Relaxed surfaces of Sr2CdBiAgSn (P3m1)

Miller indices refer to the conventional cell with roughly a = 5.0 Å, c = 8.2 Å. A slab's termination, or an adsorbate's site, needn't be the most stable one. Unless it was free, the lattice is the bulk crystal's, which may come from another functional.

A (10-11) slab (8 Ag, 8 Bi, 8 Cd, 8 Sn and 16 Sr atoms), relaxed in r2SCAN with the first 20 atoms held:
48
Lattice="9.7668 0 0 -2.5102 9.5794 0 0 0 30.6837" pbc="T T F"
Cd 8.491 4.784 12.097
Cd 7.236 9.574 12.097
Bi 7.602 1.992 12.903
Bi 6.347 6.782 12.903
Sr 4.606 3.766 13.259
Sr 3.351 8.556 13.259
Sn 2.749 0.72 13.555
Sn 1.493 5.51 13.555
Ag 1.753 3.019 14.965
Ag 0.498 7.808 14.965
Sr 0.049 0.013 15.342
Sr -1.206 4.803 15.342
Cd 7.236 1.896 15.918
Cd 5.981 6.686 15.918
Bi 5.092 3.894 16.724
Bi 3.837 8.683 16.724
Sr 3.351 0.878 17.08
Sr 2.096 5.668 17.08
Sn 0.238 2.622 17.376
Sn -1.017 7.411 17.376
Sr 3.272 1.198 8.025
Cd 0.091 7.501 8.437
Cd 2.088 5.176 8.838
Bi 0.386 0.022 9.099
Bi -0.877 4.772 9.075
Sr 5.93 6.681 9.444
Sn 2.733 8.368 9.445
Sr 7.186 1.765 9.528
Sn 4.356 3.718 9.765
Ag 4.216 1.095 11.136
Sr 1.312 2.883 11.31
Ag 3.155 6.001 11.295
Sr 0.026 7.688 11.582
Ag -0.833 4.903 18.713
Ag 0.509 0.131 18.806
Sr 7.234 1.637 19.156
Sr 5.868 6.904 19.167
Cd 4.766 3.803 19.619
Sr 0.962 2.856 20.738
Sr -0.183 7.594 20.726
Bi 3.949 1.095 20.763
Bi 2.757 5.784 20.797
Sn 7.472 4.507 21.104
Cd 3.715 8.66 21.189
Sn 6.544 9.388 21.473
Ag 7.919 2.111 22.279
Ag 6.742 6.829 22.269
Sr 4.806 3.805 22.767

A (10-11) slab (4 Ag, 4 Bi, 4 Cd, 4 Sn and 8 Sr atoms), relaxed in r2SCAN with the first 10 atoms held:
24
Lattice="4.9514 0 0 2.4757 9.4478 0 0 0 30.3071" pbc="T T F"
Cd 2.476 9.427 12.097
Bi 4.951 7.859 12.903
Sr 2.476 5.41 13.259
Sn 4.951 2.841 13.555
Ag 2.476 2.461 14.965
Sr 4.951 0.051 15.342
Cd 4.951 7.481 15.918
Bi 2.476 5.912 16.724
Sr 4.951 3.464 17.08
Sn 2.476 0.895 17.376
Cd 2.476 1.396 7.555
Sr 4.951 3.538 7.928
Bi 4.951 0.309 9.131
Sr 4.951 7.415 9.586
Sn 2.476 4.954 9.722
Ag 4.951 4.436 11.156
Sr 2.476 1.963 11.26
Ag 4.951 0.447 18.767
Sr 4.951 7.286 19.152
Bi 4.951 4.059 20.527
Sr 2.476 1.75 20.819
Cd 2.476 5.636 20.932
Sn 2.476 8.539 21.243
Ag 4.951 8.296 22.313

A (01-12) slab (5 Ag, 5 Bi, 5 Cd, 5 Sn and 10 Sr atoms), relaxed in r2SCAN with the first 9 atoms held:
30
Lattice="4.9514 0 0 0 12.0176 0 0 0 29.1531" pbc="T T F"
Ag 0 0.627 12.202
Bi 2.476 6.401 12.441
Cd 2.476 9.164 13.708
Sn 0 2.456 14.419
Sr 2.476 0.262 14.614
Sr 0 6.006 14.884
Ag 2.476 3.687 15.206
Bi 0 9.461 15.445
Cd 0 0.206 16.712
Cd 2.476 1.916 8.205
Sr 2.476 5.982 8.392
Sn 0 8.272 8.489
Sr 0 11.765 8.832
Bi 0 3.5 9.233
Ag 2.476 9.379 9.319
Cd 0 6.131 10.643
Sn 2.476 11.424 11.372
Sr 0 9.183 11.714
Sr 2.476 3.032 11.779
Sn 2.476 5.471 17.466
Sr 0 3.28 17.769
Sr 2.476 8.96 17.866
Bi 2.476 0.401 18.337
Ag 0 6.638 18.319
Cd 2.476 2.898 19.958
Sn 0 8.463 20.467
Sr 0 11.894 20.647
Sr 2.476 6 20.92
Ag 2.476 9.352 21.071
Bi 0 3.254 21.496

A (0001) slab (2 Ag, 2 Bi, 2 Cd, 2 Sn and 4 Sr atoms), relaxed in r2SCAN with the first 5 atoms held:
12
Lattice="4.9514 0 0 -2.4757 4.288 0 0 0 30.7007" pbc="T T F"
Bi 2.476 1.429 13.55
Cd 0 2.859 14.582
Sr 0 0 16.119
Sn 0 2.859 17.794
Ag 2.476 1.429 18.095
Sr 0 0 7.639
Sn 0 2.859 9.291
Ag 2.476 1.429 9.494
Sr 0 0 11.506
Sr 0 0 19.966
Bi 2.476 1.429 22.05
Cd 0 2.859 22.505

A (10-12) slab (5 Ag, 5 Bi, 5 Cd, 5 Sn and 10 Sr atoms), relaxed in r2SCAN with the first 8 atoms held:
30
Lattice="4.9514 0 0 0 12.0176 0 0 0 28.6314" pbc="T T F"
Ag 2.476 11.402 11.92
Sn 2.476 9.151 13.708
Sr 0 11.681 14.244
Cd 0 3.841 14.419
Sr 2.476 5.937 14.514
Bi 2.476 2.098 14.684
Ag 0 8.342 14.924
Sn 0 6.091 16.712
Cd 0 9.52 7.506
Sn 2.476 3.012 7.966
Sr 0 5.474 8.433
Sr 2.476 11.63 8.402
Ag 0 2.094 8.677
Bi 2.476 7.953 8.695
Sn 0 0.329 10.825
Sr 0 9.031 11.151
Sr 2.476 2.758 11.315
Cd 2.476 6.913 11.436
Bi 0 5.215 11.855
Sr 2.476 8.65 17.209
Cd 2.476 0.834 17.389
Sr 0 2.889 17.48
Bi 0 11.179 17.752
Ag 2.476 5.262 17.912
Sn 2.476 3.009 19.814
Cd 0 9.137 19.836
Sr 0 5.69 20.196
Sr 2.476 11.728 20.455
Ag 0 2.322 20.655
Bi 2.476 8.223 21.015
